Relaxed crystal structures

NiTe (R-3m), relaxed in optB86b-vdW:
{"group": "R-3m", "cell": {"a": 3.827, "c": 19.868}, "sites": [["Ni", "6c", 0, 0, 0.1316], ["Te", "6c", 0, 0, 0.2595]]}

TbBr (R-3m), relaxed in r2SCAN+rVV10:
{"group": "R-3m", "cell": {"a": 3.776, "c": 29.366}, "sites": [["Tb", "6c", 0, 0, 0.1196], ["Br", "6c", 0, 0, 0.3876]]}

ZrBr (R-3m), relaxed in r2SCAN+rVV10:
{"group": "R-3m", "cell": {"a": 3.516, "c": 28.12}, "sites": [["Zr", "6c", 0, 0, 0.2082], ["Br", "6c", 0, 0, 0.3915]]}

HfBr (R-3m), relaxed in r2SCAN+rVV10:
{"group": "R-3m", "cell": {"a": 3.46, "c": 27.912}, "sites": [["Hf", "6c", 0, 0, 0.2069], ["Br", "6c", 0, 0, 0.3922]]}

ZrCl (R-3m), relaxed in r2SCAN+rVV10:
{"group": "R-3m", "cell": {"a": 3.428, "c": 26.627}, "sites": [["Zr", "6c", 0, 0, 0.1222], ["Cl", "6c", 0, 0, 0.3904]]}

HfCl (R-3m), relaxed in r2SCAN+rVV10:
{"group": "R-3m", "cell": {"a": 3.365, "c": 26.532}, "sites": [["Hf", "6c", 0, 0, 0.2096], ["Cl", "6c", 0, 0, 0.3914]]}
